Relaxed structures: F-43m BeS(111)B on P63/mmc WSe2(0001)

4 cells of BeS(111)B on 4 of WSe2(0001), with [01-1] along [11-20]; the film is strained by −4.1% and −4.1% in the plane and +1.7% along its normal. The learned potential PET-MAD placed the film on the substrate, for up to three pairs of terminations. DFT then relaxed up to 6 Å on each side of the interface, with the rest of the substrate held and the rest of the film rigid, and the same atoms of each slab alone.

The strained slab of F-43m BeS(111)B alone (32 Be and 32 S atoms), relaxed in r2SCAN+rVV10:
64
Lattice="6.5986 0 0 -3.2993 5.7146 0 0 0 34.56" pbc="T T F"
Be 4.951 0.937 6.966
S -0.003 1.888 7.432
S 3.306 1.888 7.432
S -1.648 4.748 7.419
S 1.651 4.753 7.432
Be 1.651 2.842 8.252
Be -1.648 2.944 8.287
Be -3.21 5.65 8.288
Be -0.086 5.65 8.288
S 1.651 2.845 10.334
S 4.951 2.845 10.373
S 0.001 5.702 10.373
S 3.302 5.702 10.374
Be 1.652 0.936 11.114
Be 4.951 0.94 11.115
Be -0.002 3.799 11.114
Be 3.304 3.799 11.114
S 1.652 0.942 13.209
S 4.952 0.942 13.209
S 0.002 3.8 13.209
S 3.302 3.8 13.209
Be 0.003 1.895 13.96
Be 3.302 1.895 13.96
Be -1.647 4.752 13.96
Be 1.652 4.752 13.96
S 0.003 1.895 16.064
S 3.302 1.895 16.064
S -1.647 4.752 16.064
S 1.652 4.752 16.064
Be 1.652 2.847 16.815
Be 4.952 2.847 16.815
Be 0.003 5.704 16.815
Be 3.302 5.704 16.815
S 1.652 2.847 18.92
S 4.952 2.847 18.92
S 0.002 5.705 18.92
S 3.302 5.705 18.92
Be 1.652 0.942 19.67
Be 4.952 0.942 19.67
Be 0.003 3.799 19.67
Be 3.302 3.799 19.67
S 1.652 0.942 21.775
S 4.952 0.942 21.775
S 0.002 3.8 21.775
S 3.302 3.8 21.775
Be 0.003 1.895 22.526
Be 3.302 1.895 22.526
Be -1.647 4.752 22.526
Be 1.652 4.752 22.526
S 0.005 1.896 24.629
S 3.304 1.904 24.617
S 1.66 4.75 24.617
S -1.652 4.75 24.618
Be 0.004 5.706 25.3
Be 1.661 2.852 25.403
Be 4.95 2.852 25.403
Be 3.303 5.699 25.404
S 1.76 2.914 27.504
S 4.839 2.915 27.502
S 3.3 5.581 27.505
S 0.002 5.71 27.474
Be 1.559 0.998 27.603
Be 5.042 1 27.605
Be 0 3.699 27.603

The interface (32 Be, 32 S, 32 Se and 16 W atoms), relaxed in r2SCAN+rVV10:
112
Lattice="6.5986 0 0 -3.2993 5.7146 0 0 0 64" pbc="T T F"
Se 1.656 0.946 7.685
Se 4.955 0.946 7.685
Se 0.006 3.803 7.685
Se 3.306 3.803 7.685
W 0.004 1.898 9.348
W 3.303 1.898 9.348
W -1.646 4.755 9.348
W 1.653 4.755 9.348
Se 1.653 0.945 11.009
Se 4.953 0.945 11.009
Se 0.004 3.803 11.009
Se 3.303 3.803 11.009
Se 0 1.905 14.325
Se 3.299 1.905 14.325
Se -1.65 4.762 14.325
Se 1.65 4.762 14.325
W 1.65 0.952 15.991
W 4.949 0.952 15.991
W 0 3.81 15.991
W 3.299 3.81 15.991
Se 0 1.905 17.657
Se 3.299 1.905 17.657
Se -1.65 4.762 17.657
Se 1.65 4.762 17.657
Se 1.65 0.952 20.866
Se 4.949 0.952 20.866
Se 0 3.81 20.866
Se 3.299 3.81 20.866
W 0 1.905 22.533
W 3.299 1.905 22.533
W -1.65 4.762 22.533
W 1.65 4.762 22.533
Se 1.65 0.952 24.199
Se 4.949 0.952 24.199
Se 0 3.81 24.199
Se 3.299 3.81 24.199
Se -1.61 2.803 27.426
Se 1.691 2.803 27.428
Se -3.259 5.659 27.428
Se 0.043 5.658 27.428
W 0.041 1.85 29.085
W 3.341 1.847 29.089
W -1.607 4.707 29.09
W 1.693 4.706 29.093
Se -1.607 2.8 30.75
Se 1.69 2.796 30.755
Se -3.253 5.663 30.757
Se 0.044 5.657 30.754
S 3.667 1.661 33.986
S -1.309 4.472 33.986
S 2.04 4.473 33.988
Be 3.666 3.535 34.828
Be 2.351 0.485 34.876
Be 4.987 0.487 34.875
Be 0.366 3.913 34.874
S 2.009 0.679 36.907
S 5.338 0.68 36.905
S 0.373 3.509 36.904
S 3.672 3.528 36.931
Be -1.292 2.584 37.663
Be 2.039 2.584 37.663
Be -2.925 5.415 37.663
Be 0.375 5.431 37.665
S -1.278 2.575 39.76
S 2.021 2.575 39.76
S -2.928 5.432 39.76
S 0.372 5.432 39.76
Be 0.371 1.622 40.51
Be 3.671 1.622 40.51
Be -1.278 4.479 40.51
Be 2.021 4.479 40.51
S 0.372 1.622 42.615
S 3.671 1.622 42.615
S -1.278 4.479 42.615
S 2.021 4.479 42.615
Be 2.021 0.669 43.365
Be 5.321 0.669 43.365
Be 0.371 3.527 43.365
Be 3.671 3.527 43.365
S 2.021 0.67 45.47
S 5.321 0.67 45.47
S 0.372 3.527 45.47
S 3.671 3.527 45.47
Be -1.278 2.574 46.221
Be 2.021 2.574 46.221
Be -2.928 5.431 46.221
Be 0.372 5.431 46.221
S -1.278 2.575 48.326
S 2.021 2.575 48.326
S -2.928 5.432 48.326
S 0.372 5.432 48.326
Be 0.371 1.622 49.076
Be 3.671 1.622 49.076
Be -1.278 4.479 49.076
Be 2.021 4.479 49.076
S 0.408 1.655 51.144
S 3.625 1.653 51.151
S 2.015 4.415 51.157
S -1.298 4.468 51.241
Be 5.312 0.666 51.578
Be 2.014 0.651 52.001
Be 0.341 3.53 52.019
Be 3.676 3.526 52.017
S 5.333 0.669 53.535
S 2.033 0.614 54.207
S 0.344 3.528 54.229
S 3.719 3.57 54.25
Be 2.061 2.557 54.4
Be 0.64 5.569 54.734
Be -1.271 2.248 54.807
Be 3.332 5.654 54.846
S 5.351 0.71 56.346

The strained slab of F-43m BeS(111)B alone (32 Be and 32 S atoms), relaxed in r2SCAN+rVV10:
64
Lattice="6.5986 0 0 -3.2993 5.7146 0 0 0 35.84" pbc="T T F"
S 3.686 1.636 6.737
S -1.288 4.45 6.737
S 2.061 4.449 6.737
Be 2.37 0.462 7.628
Be 5.003 0.461 7.627
Be 3.686 3.511 7.582
Be 0.386 3.896 7.628
S 2.022 0.664 9.661
S 5.353 0.664 9.66
S 0.388 3.494 9.661
S 3.688 3.512 9.687
Be -1.277 2.569 10.419
Be 2.055 2.57 10.42
Be -2.911 5.399 10.42
Be 0.389 5.417 10.422
S -1.258 2.561 12.515
S 2.041 2.561 12.515
S -2.908 5.419 12.515
S 0.391 5.419 12.515
Be 0.391 1.609 13.266
Be 3.691 1.609 13.266
Be -1.258 4.466 13.266
Be 2.041 4.466 13.266
S 0.391 1.609 15.371
S 3.691 1.609 15.371
S -1.258 4.466 15.371
S 2.041 4.466 15.371
Be 2.041 0.656 16.121
Be 5.34 0.656 16.121
Be 0.391 3.514 16.121
Be 3.691 3.514 16.121
S 2.041 0.657 18.226
S 5.34 0.657 18.226
S 0.391 3.514 18.226
S 3.691 3.514 18.226
Be -1.258 2.561 18.976
Be 2.041 2.561 18.976
Be -2.908 5.418 18.976
Be 0.391 5.418 18.976
S -1.258 2.561 21.081
S 2.041 2.561 21.081
S -2.908 5.419 21.081
S 0.391 5.419 21.081
Be 0.391 1.609 21.832
Be 3.691 1.609 21.832
Be -1.258 4.466 21.832
Be 2.041 4.466 21.832
S 0.427 1.641 23.899
S 3.645 1.64 23.906
S 2.035 4.402 23.912
S -1.279 4.455 23.997
Be 5.332 0.653 24.333
Be 2.034 0.638 24.756
Be 0.361 3.517 24.775
Be 3.696 3.513 24.772
S 5.352 0.656 26.291
S 2.052 0.6 26.963
S 0.363 3.515 26.985
S 3.739 3.557 27.006
Be 2.08 2.544 27.156
Be 0.66 5.556 27.49
Be -1.252 2.235 27.562
Be -3.247 5.641 27.602
S 5.371 0.697 29.102
